Crystal record: YPbPI2 (P-6m2)

The formula and the starting structure were drawn at random, so another structure may well be more stable.

Method
We optimised the atoms and lattice with plane-wave rVV10 in our DFT code, keeping the symmetry. We then ran the hybrid PBE0 (VASP), revTPSS (VASP) and optB88-vdW (VASP) on the result.

Computing times, on virtual CPUs of a shared Intel Xeon (Granite Rapids) server
Method | k-points | One run
rVV10 (our DFT code) | 9×9×3 | 86 s on 1 CPU
optB88-vdW (VASP) | 9×9×3 | not given
revTPSS (VASP) | 9×9×3 | not given
PBE0 (VASP) | 5×5×2 | not given
One run is the wall time to compute the 5-atom cell from scratch, at fixed geometry with those k-points, plus any analysis of its bands, orbitals and charges, which differs between methods.

A machine-learned potential finds that this structure, once disturbed, distorts and gains at least 152 meV per atom. The PBE0 k-mesh misses a band edge, which was reached by a step of 0.16 eV along the rVV10 bands. Spin-orbit coupling is left out of the properties listed below, though the crystal holds I and Pb. The formation energy's elemental references include the I2 molecule and orthorhombic P. The geometry comes from the rVV10 functional, which tends to make lattice constants too large, by up to about 3%.

Structure
The crystal is hexagonal (P-6m2). Its primitive cell in fractional coordinates:
a, b, c = 4.537, 4.537, 11.895 Å; α, β, γ = 90°, 90°, 120°
P 0.6667 0.3333 0
Y 0 0 0
I 0.6667 0.3333 0.6749
I 0.6667 0.3333 0.3251
Pb 0.3333 0.6667 0.5

Y has 3 P at 2.62 Å; Pb has 6 I at 3.34 Å.

Stability
At 0 K, rVV10 finds it unstable, with imaginary vibration at the zone centre (down to 94i cm⁻¹).

Properties
Band gap (eV): rVV10 gives 0.56, PBE0 gives 1.74, revTPSS gives 0.66, optB88-vdW gives 0.56
Formation energy (eV/atom): rVV10 gives −0.705
Volume per atom (Å³): rVV10 gives 42.41
Harmonic-mean electron mass (m_e): optB88-vdW gives 1.069
Harmonic-mean hole mass (m_e): optB88-vdW gives 0.71
Highest TO phonon at Γ (cm⁻¹): rVV10 gives 340

In rVV10 the gap is indirect; the conduction edge is mainly Pb p and I p.